Relaxed surfaces of La4Ir6O19 (I23)

Miller indices refer to the conventional cell with roughly a = 9.1 Å. A slab's termination, or an adsorbate's site, needn't be the most stable one. Unless it was free, the lattice is the bulk crystal's, which may come from another functional.

A (301) slab (24 Ir, 16 La and 76 O atoms, net moment 4.5 μB), relaxed in r2SCAN with the first 54 atoms held:
116
Lattice="9.0759 0 0 4.5379 14.3231 0 0 0 29.1354" pbc="T T F"
La 7.645 3.92 12.137
O 6.038 8.117 12.232
O 9.076 8.581 12.181
La 10.507 13.419 12.284
O 4.728 3.7 12.603
O 9.266 2.035 12.724
Ir 3.19 10.029 12.663
Ir 5.886 10.029 12.663
La 10.507 6.639 13.042
O 9.076 11.477 13.146
O 6.038 11.941 13.094
La 3.107 1.815 13.19
O 4.348 6.535 13.548
O 12.114 11.818 13.466
Ir 4.538 13.051 13.67
Ir 9.076 9.605 13.935
O 2.582 4.591 14.047
O 11.032 9.374 14.022
O 1.53 0.003 14.095
O 4.538 0.003 14.095
O 7.546 0.003 14.095
O 9.076 4.785 14.074
O 4.538 9.545 14.116
O 7.12 9.739 14.143
O 6.494 4.956 14.169
Ir 4.538 4.724 14.256
Ir 9.076 1.278 14.52
O 8.886 7.794 14.643
O 7.576 2.512 14.725
O 4.538 2.852 15.045
La 7.645 12.514 15
O 1.5 2.388 15.096
La 5.969 7.691 15.148
Ir 7.728 4.3 15.527
Ir 10.424 4.3 15.527
O 4.728 12.294 15.466
O 9.266 10.63 15.588
La 5.969 0.91 15.906
O 4.538 5.749 16.01
O 10.576 6.213 15.958
La 12.183 10.409 16.054
O 7.576 6.089 16.329
O 8.886 0.807 16.411
Ir 9.076 7.323 16.534
Ir 4.538 3.877 16.799
O 6.494 3.645 16.886
O 11.658 13.185 16.911
O 9.076 13.379 16.938
O 9.076 3.816 16.98
O 2.582 4.01 17.007
O 4.538 8.598 16.959
O 7.546 8.598 16.959
O 10.606 8.598 16.959
O 6.494 13.55 17.032
O 9.226 1.523 6.293
Ir 9.102 1.601 7.988
O 7.319 1.945 8.321
O 4.558 1.885 8.484
O 1.761 2.169 8.511
O 7.397 13.962 8.927
O 9.072 0.208 9.337
Ir 3.129 1.284 9.65
Ir 6.019 1.771 9.729
La 1.445 4.449 9.735
O 9.035 9.501 9.735
O 5.395 6.242 10.086
O 6.172 3.619 10.182
O 9.123 3.037 10.487
La 7.654 7.785 10.562
La 6.286 12.583 10.591
O 3.175 3.072 10.675
Ir 4.553 4.559 10.759
O 8.827 12.358 10.764
O 4.673 0.892 10.857
Ir 9.085 1.076 11.067
O 2.903 5.75 11.109
O 7.096 10.343 11.127
O 1.981 0.729 11.185
O 7.17 1.246 11.22
O 8.94 5.809 11.174
O 4.58 10.528 11.307
Ir 9.094 10.54 11.278
O 10.999 10.774 11.369
Ir 4.459 6.965 11.636
O 4.343 13.526 11.741
O 3.097 8.249 11.933
Ir 4.538 13.322 17.07
Ir 9.104 9.863 17.343
O 4.305 2.016 17.465
O 7.604 11.155 17.569
La 2.937 6.686 17.692
O 10.565 10.953 17.932
O 4.504 11.483 17.947
La 1.4 1.921 18
O 9.508 6.575 18.37
Ir 10.437 12.84 18.398
Ir 7.743 12.959 18.429
O 4.51 5.032 18.485
La 5.922 9.817 18.576
O 6.05 0.461 18.792
La 8.001 4.804 18.781
O 4.581 14.187 18.889
O 3.045 0.428 19.178
Ir 4.543 1.623 19.386
O 8.805 2.69 19.499
O 6.447 12.175 19.659
O 9.089 12.481 19.73
O 11.722 12.649 19.837
O 3.253 2.993 19.937
Ir 4.544 12.358 19.915
Ir 4.96 3.943 20.042
O 4.594 10.583 20.431
La 7.703 0.921 20.459
O 6.346 5.003 20.502
O 5.511 2.13 20.965
O 4.528 13.406 21.409

A (411) slab (30 Ir, 20 La and 95 O atoms, net moment 6 μB), relaxed in r2SCAN with the first 55 atoms held:
145
Lattice="12.8233 0 0 -6.3878 13.5992 0 0 0 26.2485" pbc="T T F"
O 4.46 0.43 11.114
O 3.996 9.314 11.243
Ir 7.389 9.974 11.269
O -1.997 4.536 11.409
O 6.424 2.033 11.642
La 0.023 6.69 11.627
O 6.119 11.443 11.58
La 2.037 1.997 11.736
La 10.81 2.003 11.738
O 4.744 6.73 11.71
O -2.098 11.081 11.659
O 2.153 11.08 11.659
Ir 4.185 11.203 11.702
O 4.145 4.069 11.925
O 8.445 6.277 12.024
O 0.352 12.887 12.09
O 8.387 3.613 12.238
Ir 2.286 12.996 12.336
O 6.436 8.567 12.396
O -4.255 13.118 12.379
O 4.318 13.119 12.379
O 2.303 6.317 12.718
Ir 5.47 0.625 12.769
Ir 9.635 4.992 12.89
O -4.696 10.427 13.015
La 0.025 10.51 12.976
O 0.012 1.523 13.087
O 8.863 1.155 13.164
O -1.939 6.476 13.249
Ir -3.176 11.653 13.283
O 3.984 1.761 13.378
Ir 7.378 2.421 13.404
O 4.426 10.582 13.544
O 6.107 3.889 13.714
O 2.141 3.527 13.794
O 10.714 3.527 13.794
Ir 4.173 3.649 13.837
O 0.024 8.079 13.777
La 6.447 12.736 13.762
O -1.656 12.776 13.845
La 4.41 8.048 13.872
La 8.461 8.043 13.871
O -2.255 10.115 14.059
O 0.34 5.333 14.224
O 2.045 12.323 14.159
O 1.987 9.659 14.373
O 6.424 1.013 14.531
Ir 2.274 5.443 14.471
O 4.306 5.565 14.514
O 8.557 5.565 14.514
Ir -0.93 6.671 14.904
O -4.097 12.363 14.853
Ir 3.236 11.038 15.025
O 8.115 2.873 15.15
La 0.013 2.956 15.111
O 3.225 1.041 6.79
O 8.024 0.295 7.912
O 0.44 0.513 7.879
O 2.069 5.005 8.025
O 2.308 11.324 7.994
Ir 2.193 1.209 8.112
O 10.854 0.242 8.372
O -0.032 9.533 8.539
O 9.021 7.984 8.646
Ir 11.893 1.786 8.717
Ir 3.256 6.304 8.662
Ir 2.829 12.838 8.783
O -0.367 5 9.006
O 4.427 7.774 9.021
O 6.397 2.944 9.15
O 10.463 3.002 9.135
Ir 1.108 3.794 9.063
La 6.37 12.054 9.141
O -2.073 12.14 9.201
O 2.678 2.531 9.332
La 6.366 0.895 9.515
O 4.343 5.014 9.525
Ir -2.148 4.907 9.554
O 8.74 5.211 9.625
La 1.837 9.516 9.628
La -1.876 9.555 9.587
O 6.387 9.636 9.574
O 1.937 0.169 9.804
O 4.14 11.695 9.796
O 6.803 6.896 9.99
O 2.015 7.082 10.092
Ir 8.713 7.066 10.141
O -4.437 11.18 10.074
O 0.068 2.471 10.212
O -2.06 6.847 10.191
O 8.863 0.296 10.504
Ir 5.477 8.164 10.596
La 6.481 4.44 10.727
Ir -3.118 12.525 10.677
O 1.59 4.458 10.901
Ir 3.214 5.605 11.133
O -3.943 8.708 11.192
O -0.007 9.004 11.195
O 6.363 7.627 15.116
O 2.494 7.19 15.359
Ir 9.6 4.099 15.453
O -2.468 7.779 15.477
Ir 0.981 8.465 15.541
O 4.364 12.634 15.518
O -0.283 9.972 15.718
O 4.425 3.06 15.761
La 4.379 0.496 15.879
La 8.373 0.456 15.922
La 6.486 5.306 15.897
O 4.286 9.585 15.935
O -4.231 9.663 15.888
O -1.724 5.256 16.014
Ir -2.233 9.654 15.973
O -0.012 0.491 16.054
O 10.581 2.539 16.099
O 6.598 11.408 16.053
O 2.001 4.633 16.272
O 0.062 7.086 16.621
Ir -4.323 11.552 16.635
O -2.286 11.554 16.664
O 2.205 11.584 16.815
O 8.672 4.692 17.021
O -0.076 13.337 16.966
La 6.486 9.03 17.195
Ir 5.535 12.644 17.172
O -3.986 13.35 17.247
Ir 3.458 3.86 17.347
O 4.558 5.472 17.271
Ir 1.165 1.192 17.407
O 1.682 8.992 17.362
La -3.014 6.707 17.599
O 7.727 7.197 17.574
Ir 3.358 10.013 17.567
La -0.044 11.246 17.616
O 2.788 2.102 17.691
O -1.994 9.105 17.744
O -0.229 2.451 17.799
La 2.575 6.679 17.808
Ir 10.731 1.925 17.926
O 8.963 1.563 18.016
O 4.803 11.167 18.125
O -4.763 10.748 18.214
O 4.196 8.482 18.326
O 11.296 0.262 18.525
O 2.651 4.641 18.872

A (411) slab (30 Ir, 20 La and 95 O atoms, net moment 8.4 μB), relaxed in r2SCAN with the first 55 atoms held:
145
Lattice="12.8233 0 0 -6.3878 13.5992 0 0 0 26.2485" pbc="T T F"
O 4.46 0.43 11.114
O 3.996 9.314 11.243
Ir 7.389 9.974 11.269
O -1.997 4.536 11.409
O 6.424 2.033 11.642
La 0.023 6.69 11.627
O 6.119 11.443 11.58
La 2.037 1.997 11.736
La 10.81 2.003 11.738
O 4.744 6.73 11.71
O -2.098 11.081 11.659
O 2.153 11.08 11.659
Ir 4.185 11.203 11.702
O 4.145 4.069 11.925
O 8.445 6.277 12.024
O 0.352 12.887 12.09
O 8.387 3.613 12.238
Ir 2.286 12.996 12.336
O 6.436 8.567 12.396
O -4.255 13.118 12.379
O 4.318 13.119 12.379
O 2.303 6.317 12.718
Ir 5.47 0.625 12.769
Ir 9.635 4.992 12.89
O -4.696 10.427 13.015
La 0.025 10.51 12.976
O 0.012 1.523 13.087
O 8.863 1.155 13.164
O -1.939 6.476 13.249
Ir -3.176 11.653 13.283
O 3.984 1.761 13.378
Ir 7.378 2.421 13.404
O 4.426 10.582 13.544
O 6.107 3.889 13.714
O 2.141 3.527 13.794
O 10.714 3.527 13.794
Ir 4.173 3.649 13.837
O 0.024 8.079 13.777
La 6.447 12.736 13.762
O -1.656 12.776 13.845
La 4.41 8.048 13.872
La 8.461 8.043 13.871
O -2.255 10.115 14.059
O 0.34 5.333 14.224
O 2.045 12.323 14.159
O 1.987 9.659 14.373
O 6.424 1.013 14.531
Ir 2.274 5.443 14.471
O 4.306 5.565 14.514
O 8.557 5.565 14.514
Ir -0.93 6.671 14.904
O -4.097 12.363 14.853
Ir 3.236 11.038 15.025
O 8.115 2.873 15.15
La 0.013 2.956 15.111
O 3.356 0.954 6.836
O 8.073 0.354 7.901
O 0.464 0.536 7.865
O 2.048 5.048 8.038
O 2.268 11.357 8.036
Ir 2.252 1.139 8.098
O 10.893 0.279 8.403
O -0.039 9.497 8.54
Ir 3.299 6.318 8.633
Ir 11.946 1.83 8.732
O 9.017 8.005 8.663
Ir 2.84 12.871 8.786
O 4.454 7.781 9.011
O 6.389 2.934 9.146
Ir 1.086 3.872 9.083
La 6.361 12.095 9.145
O 10.487 2.987 9.198
O -2.092 12.143 9.202
O 2.6 2.533 9.279
O -0.307 5.19 9.253
La 6.382 0.891 9.511
O 4.324 5.003 9.534
Ir -2.148 4.926 9.579
O 8.75 5.211 9.566
La -1.888 9.514 9.597
La 1.821 9.514 9.64
O 6.399 9.644 9.577
O 1.923 0.167 9.822
O 4.138 11.71 9.788
O 6.796 6.885 10.008
O 2.067 7.092 10.15
O -4.44 11.177 10.08
O 0.083 2.53 10.231
O -2.095 6.873 10.234
Ir 8.696 7.066 10.156
O 8.884 0.309 10.498
Ir 5.479 8.178 10.592
La 6.49 4.432 10.717
Ir -3.122 12.521 10.677
O 1.63 4.44 10.927
Ir 3.215 5.609 11.132
O -3.944 8.717 11.209
O -0.01 9.015 11.199
O 6.339 7.647 15.119
O 2.501 7.186 15.364
Ir 9.597 4.094 15.452
O -2.466 7.775 15.468
O 4.378 12.576 15.52
Ir 0.997 8.455 15.553
O -0.274 9.963 15.724
O 4.335 3.027 15.762
La 4.391 0.431 15.888
La 8.376 0.443 15.904
La 6.498 5.339 15.913
O -4.221 9.642 15.882
O -1.727 5.252 16.015
Ir -2.223 9.642 15.974
O 4.181 9.651 16.042
O -0.051 0.446 16.057
O 10.575 2.526 16.087
O 6.6 11.383 16.1
O 1.988 4.611 16.27
O 0.049 7.086 16.612
Ir -4.31 11.519 16.646
O -2.27 11.538 16.665
O 2.252 11.502 16.798
O 8.677 4.68 17.026
O -0.043 13.304 16.953
La 6.447 9.022 17.202
Ir 5.517 12.613 17.22
O 4.562 5.429 17.252
O -3.986 13.311 17.259
Ir 1.126 1.116 17.406
Ir 3.436 3.811 17.35
O 1.701 8.952 17.42
O 7.708 7.17 17.532
La -3.024 6.703 17.588
La 0.054 11.206 17.617
O 2.704 2.079 17.702
O -1.99 9.085 17.737
O -0.241 2.435 17.774
La 2.677 6.71 17.802
Ir 3.365 9.972 17.774
Ir 10.717 1.9 17.909
O 8.945 1.566 18.006
O -4.728 10.708 18.22
O 4.803 11.155 18.241
O 4.279 8.36 18.37
O 11.272 0.254 18.55
O 2.737 4.564 18.887
